Relaxed structures from a DFT study of these cases:
- (cyclopentadienyl)tris(dimethylamido)hafnium adsorbed on a full inhibitor layer of trimethoxy(phenyl)silane (bound by SiPh(OMe)3 → SiC9H13O3* + ½ H2; 1.3 per nm²) on bare W(110)
- the reaction HfCp(NMe2)3 → C11H22HfN3* + H* (by C-H scission; HfCp(NMe2)3 = (cyclopentadienyl)tris(dimethylamido)hafnium) at a full inhibitor layer of trimethoxy(phenyl)silane (bound by SiPh(OMe)3 → SiC9H13O3* + ½ H2; 1.3 per nm²) on bare W(110)
- the reaction [C3H9O3Si]* + HfCp(NMe2)3 → NMe2* + [C3H9O3Si]Hf(C5H5)(NMe2)2* (HfCp(NMe2)3 = (cyclopentadienyl)tris(dimethylamido)hafnium) at a full inhibitor layer of trimethoxy(phenyl)silane (bound by SiPh(OMe)3 → SiC9H13O3* + ½ H2; 1.3 per nm²) on bare W(110)
- the reaction HfCp(NMe2)3 → Hf(C5H5)(NMe2)2* + NMe2* (HfCp(NMe2)3 = (cyclopentadienyl)tris(dimethylamido)hafnium) at a full inhibitor layer of trimethoxy(phenyl)silane (bound by SiPh(OMe)3 → SiC9H13O3* + ½ H2; 1.3 per nm²) on bare W(110)
- (cyclopentadienyl)tris(dimethylamido)hafnium adsorbed on a full inhibitor layer of trimethoxy(phenyl)silane (bound by SiPh(OMe)3 → SiC9H13O3* + ½ H2; 1.3 per nm²), less one molecule per cell, on bare W(110)
- the reaction HfCp(NMe2)3 → C11H22HfN3* + H* (by C-H scission; HfCp(NMe2)3 = (cyclopentadienyl)tris(dimethylamido)hafnium) at a full inhibitor layer of trimethoxy(phenyl)silane (bound by SiPh(OMe)3 → SiC9H13O3* + ½ H2; 1.3 per nm²), less one molecule per cell, on bare W(110)

They can include metastable forms and reference structures, such as a clean host or a free molecule. Learned potentials proposed many of the starting structures, and made any amorphous part.

A slab (C20H36HfN3O3SiW84), relaxed in r2SCAN+rVV10 with the first 42 atoms held:
148
Lattice="12.9382 0 0 -5.9863 11.47 0 0 0 27.5" pbc="T T F"
W 3.862 0.273 6
W 11.586 0.819 6
W 6.373 1.365 6
W 1.159 1.912 6
W 8.883 2.458 6
W 3.669 3.004 6
W -1.545 3.55 6
W 6.179 4.096 6
W 0.965 4.643 6
W 8.69 5.189 6
W 3.476 5.735 6
W -1.738 6.281 6
W 5.986 6.827 6
W 0.772 7.374 6
W 8.497 7.92 6
W 3.283 8.466 6
W -1.931 9.012 6
W 5.793 9.558 6
W 0.579 10.104 6
W -4.635 10.651 6
W 3.09 11.197 6
W 0 0 8.235
W 7.724 0.546 8.235
W 2.51 1.092 8.235
W 10.235 1.639 8.235
W 5.021 2.185 8.235
W -0.193 2.731 8.235
W 7.531 3.277 8.235
W 2.317 3.823 8.235
W 10.042 4.37 8.235
W 4.828 4.916 8.235
W -0.386 5.462 8.235
W 7.338 6.008 8.235
W 2.124 6.554 8.235
W -3.09 7.101 8.235
W 4.635 7.647 8.235
W -0.579 8.193 8.235
W 7.145 8.739 8.235
W 1.931 9.285 8.235
W -3.283 9.832 8.235
W 4.441 10.378 8.235
W -0.772 10.924 8.235
W 3.879 0.266 10.441
W -1.561 3.55 10.442
W 11.58 0.81 10.502
W 6.375 1.373 10.471
W 1.153 1.906 10.455
W 8.871 2.442 10.486
W 3.677 3.007 10.474
W 6.18 4.105 10.464
W 0.965 4.649 10.473
W 8.691 5.195 10.468
W 3.464 5.725 10.5
W -1.733 6.281 10.471
W 5.977 6.821 10.475
W 0.776 7.377 10.462
W 8.5 7.922 10.466
W 3.283 8.477 10.492
W -1.927 9.007 10.472
W 5.792 9.563 10.469
W 0.6 10.124 10.484
W -4.628 10.655 10.473
W 3.104 11.209 10.471
W 5.026 2.212 12.576
W -0.191 2.751 12.647
W 7.532 3.313 12.609
W 10.036 4.368 12.602
W -0.406 5.48 12.59
W 7.367 6.018 12.618
W 4.65 7.666 12.59
W -0.58 8.189 12.623
W 7.173 8.728 12.625
W 1.92 9.308 12.597
W -3.282 9.802 12.624
W -0.795 10.91 12.6
W 2.535 1.096 12.653
W 10.199 1.61 12.685
W 2.337 3.845 12.735
W 4.836 4.937 12.737
W 2.106 6.58 12.739
W -3.082 7.103 12.655
W 6.946 11.401 12.707
W 7.706 0.578 12.796
W 4.461 10.39 12.839
C 0.729 1.098 14.322
C 2.127 1.015 14.786
C 2.873 2.24 14.835
C 0.013 2.31 14.753
C 0.743 3.534 14.835
H -0.745 11.365 14.812
C 2.204 3.54 14.922
H 4.567 7.891 14.914
N 7.233 0.634 15.013
O 4.647 5.08 14.99
O 2.149 6.399 15.005
H 5.894 2.277 15.081
N 4.554 10.005 15.111
H -0.977 2.224 15.179
H 3.891 2.2 15.221
H 0.219 4.411 15.212
H 2.966 8.623 15.191
H 0.501 10.134 15.239
H 2.5 0.126 15.283
H 7.588 2.709 15.256
H 6.548 9.317 15.344
H 9.353 3.56 15.392
C 0.197 11.165 15.4
Hf 9.301 0.269 15.458
C 6.847 1.952 15.53
Si 3.036 5.049 15.451
H 6.223 6.332 15.459
H 0.131 6.534 15.492
C 4.016 8.699 15.457
H 6.352 11.048 15.569
H 1.073 8.013 15.713
H 6.473 4.611 15.823
C 1.087 6.932 15.839
C 5.876 10.087 15.755
C 5.754 5.428 15.855
H 10.868 3.884 16.221
N 10.225 1.878 16.33
C 9.937 3.3 16.277
H -0.084 11.299 16.45
H 4.148 8.484 16.526
H 6.74 1.928 16.622
H 5.781 9.903 16.835
H 5.386 5.595 16.867
H 1.281 6.668 16.877
O 3.091 5.238 17.084
H 9.397 3.637 17.176
H -0.882 2.266 17.314
H 11.511 0.6 17.441
C 11.165 1.633 17.42
H 2.647 3.28 17.645
H 2.309 8.645 17.64
C 2.875 10.819 17.67
H 3.957 10.721 17.778
C 2.037 9.661 17.876
C 3.23 4.143 17.981
H 4.279 3.843 18.073
C 8.149 0.457 18.275
H 8.518 1.468 18.371
H 10.708 1.853 18.395
C 0.868 10.062 18.485
H 0.029 9.424 18.732
C 0.939 11.466 18.72
H 2.87 4.459 18.96
H 6.15 0.598 19.177

A slab (C9H13O3SiW84), relaxed in r2SCAN+rVV10 with the first 42 atoms held:
110
Lattice="12.9382 0 0 -5.9863 11.47 0 0 0 27.5" pbc="T T F"
W 3.862 0.273 6
W 11.586 0.819 6
W 6.373 1.365 6
W 1.159 1.912 6
W 8.883 2.458 6
W 3.669 3.004 6
W -1.545 3.55 6
W 6.179 4.096 6
W 0.965 4.643 6
W 8.69 5.189 6
W 3.476 5.735 6
W -1.738 6.281 6
W 5.986 6.827 6
W 0.772 7.374 6
W 8.497 7.92 6
W 3.283 8.466 6
W -1.931 9.012 6
W 5.793 9.558 6
W 0.579 10.104 6
W -4.635 10.651 6
W 3.09 11.197 6
W 0 0 8.235
W 7.724 0.546 8.235
W 2.51 1.092 8.235
W 10.235 1.639 8.235
W 5.021 2.185 8.235
W -0.193 2.731 8.235
W 7.531 3.277 8.235
W 2.317 3.823 8.235
W 10.042 4.37 8.235
W 4.828 4.916 8.235
W -0.386 5.462 8.235
W 7.338 6.008 8.235
W 2.124 6.554 8.235
W -3.09 7.101 8.235
W 4.635 7.647 8.235
W -0.579 8.193 8.235
W 7.145 8.739 8.235
W 1.931 9.285 8.235
W -3.283 9.832 8.235
W 4.441 10.378 8.235
W -0.772 10.924 8.235
W 3.874 0.267 10.442
W -1.556 3.559 10.442
W 11.59 0.826 10.486
W 6.372 1.374 10.473
W 1.156 1.906 10.465
W 8.881 2.456 10.474
W 3.678 3.006 10.476
W 6.181 4.102 10.471
W 0.963 4.651 10.476
W 8.692 5.196 10.47
W 3.468 5.72 10.501
W -1.73 6.285 10.473
W 5.979 6.817 10.476
W 0.777 7.377 10.471
W 8.5 7.924 10.469
W 3.278 8.455 10.476
W -1.932 9.009 10.474
W 5.796 9.564 10.466
W 0.585 10.109 10.471
W -4.631 10.658 10.486
W 3.092 11.201 10.469
W 7.724 0.55 12.648
W 10.216 1.631 12.63
W 5.05 2.187 12.605
W 7.538 3.281 12.632
W 10.032 4.369 12.599
W -0.397 5.489 12.604
W 7.365 6.013 12.623
W -3.086 7.104 12.647
W 4.654 7.68 12.592
W -0.578 8.199 12.633
W 7.163 8.735 12.647
W 1.923 9.31 12.624
W -3.283 9.812 12.63
W 4.428 10.393 12.647
W -0.769 10.914 12.599
W 2.529 1.098 12.67
W -0.198 2.75 12.667
W 2.336 3.852 12.734
W 4.853 4.935 12.747
W 2.131 6.584 12.747
W 6.913 11.41 12.757
C 0.681 1.131 14.368
C 2.092 1.063 14.801
C 2.842 2.285 14.849
C -0.029 2.355 14.796
C 0.713 3.586 14.831
C 2.177 3.589 14.918
O 4.678 5.03 14.981
O 2.294 6.453 14.977
H 3.87 2.24 15.216
H 0.201 4.481 15.192
H 2.473 0.177 15.293
H -0.986 2.288 15.299
Si 3.082 5.056 15.464
H 2.407 8.444 15.519
H 6.359 6.067 15.587
H 6.477 4.288 15.654
H 0.82 7.664 15.758
C 5.835 5.146 15.85
C 1.898 7.537 15.854
H 5.501 5.167 16.885
H 2.187 7.295 16.875
O 3.212 5.178 17.092
H 1.84 3.7 17.626
C 2.254 4.641 17.999
H 1.434 5.349 18.158
H 2.753 4.461 18.95

A slab (C20H36HfN3O3SiW84), relaxed in r2SCAN+rVV10 with the first 42 atoms held:
148
Lattice="12.9382 0 0 -5.9863 11.47 0 0 0 27.5" pbc="T T F"
W 3.862 0.273 6
W 11.586 0.819 6
W 6.373 1.365 6
W 1.159 1.912 6
W 8.883 2.458 6
W 3.669 3.004 6
W -1.545 3.55 6
W 6.179 4.096 6
W 0.965 4.643 6
W 8.69 5.189 6
W 3.476 5.735 6
W -1.738 6.281 6
W 5.986 6.827 6
W 0.772 7.374 6
W 8.497 7.92 6
W 3.283 8.466 6
W -1.931 9.012 6
W 5.793 9.558 6
W 0.579 10.104 6
W -4.635 10.651 6
W 3.09 11.197 6
W 0 0 8.235
W 7.724 0.546 8.235
W 2.51 1.092 8.235
W 10.235 1.639 8.235
W 5.021 2.185 8.235
W -0.193 2.731 8.235
W 7.531 3.277 8.235
W 2.317 3.823 8.235
W 10.042 4.37 8.235
W 4.828 4.916 8.235
W -0.386 5.462 8.235
W 7.338 6.008 8.235
W 2.124 6.554 8.235
W -3.09 7.101 8.235
W 4.635 7.647 8.235
W -0.579 8.193 8.235
W 7.145 8.739 8.235
W 1.931 9.285 8.235
W -3.283 9.832 8.235
W 4.441 10.378 8.235
W -0.772 10.924 8.235
W 3.874 0.269 10.435
W -1.557 3.55 10.439
W 11.583 0.811 10.498
W 6.37 1.364 10.472
W 1.159 1.905 10.456
W 8.875 2.443 10.477
W 3.682 3.01 10.479
W 6.18 4.104 10.465
W 0.965 4.648 10.471
W 8.689 5.193 10.465
W 3.464 5.73 10.504
W -1.735 6.276 10.469
W 5.971 6.819 10.479
W 0.779 7.378 10.469
W 8.494 7.917 10.463
W 3.281 8.477 10.502
W -1.931 9.007 10.469
W 5.788 9.564 10.469
W 0.597 10.119 10.486
W -4.63 10.655 10.466
W 3.093 11.202 10.48
W 5.037 2.212 12.593
W -0.178 2.735 12.648
W 7.538 3.308 12.603
W 10.034 4.348 12.604
W -0.417 5.467 12.591
W 7.362 6.005 12.62
W 4.634 7.674 12.608
W -0.615 8.141 12.624
W 7.183 8.715 12.611
W -3.285 9.787 12.622
W -0.786 10.908 12.628
W 2.545 1.106 12.654
W 10.24 1.614 12.664
W 2.334 3.851 12.732
W 4.833 4.946 12.743
W 2.09 6.601 12.733
W -3.102 7.065 12.653
W 1.876 9.328 12.657
W 6.974 11.397 12.702
W 7.715 0.586 12.782
W 4.491 10.405 12.82
H -1.626 9.558 13.695
C 0.754 1.104 14.313
C 0.779 10.817 14.433
C 0.024 2.308 14.749
H -0.312 10.826 14.72
C 2.147 1.027 14.791
C 0.75 3.54 14.815
H 5.022 7.934 14.807
H 1.17 9.858 14.847
C 2.883 2.253 14.857
C 2.208 3.547 14.921
N 7.418 0.506 14.985
H 5.887 1.955 14.996
O 4.648 5.134 14.983
O 2.139 6.392 14.998
H 3.299 8.38 15.115
N 4.651 9.998 15.1
H -0.958 2.224 15.197
H 3.901 2.221 15.242
H 0.218 4.416 15.185
H 2.529 0.132 15.269
H 6.751 9.693 15.308
H 8.974 3.31 15.426
Si 3.046 5.051 15.449
C 4.324 8.611 15.378
Hf 9.44 0.276 15.477
H 6.322 6.188 15.573
H 0.151 6.425 15.621
H 0.995 7.975 15.645
C 6.563 1.446 15.701
H 6.448 4.421 15.677
H 6.226 11.314 15.669
C 5.934 10.267 15.771
C 5.794 5.273 15.855
C 1.098 6.913 15.858
H 10.491 3.984 15.993
H 7.177 2.213 16.176
C 9.699 3.258 16.244
N 10.239 1.92 16.387
H 4.506 8.351 16.431
H 5.998 0.93 16.479
H 5.873 9.987 16.832
H 5.457 5.314 16.889
H 1.38 6.763 16.899
O 3.169 5.197 17.082
H 2.5 8.715 17.137
H 9.217 3.599 17.174
H -0.945 2.626 17.335
C 11.193 1.886 17.481
C 2.189 9.683 17.483
H 11.668 0.909 17.574
H 2.345 3.378 17.684
C 3.056 10.815 17.672
H 0.041 9.395 17.882
C 0.921 10.024 17.925
H 4.124 10.705 17.859
C 2.432 4.416 18.015
H 1.425 4.821 18.156
C 8.247 0.356 18.321
H 10.702 2.114 18.438
C 0.971 11.343 18.452
H 8.603 1.321 18.653
H 6.119 0.415 18.869
H 2.957 4.449 18.969
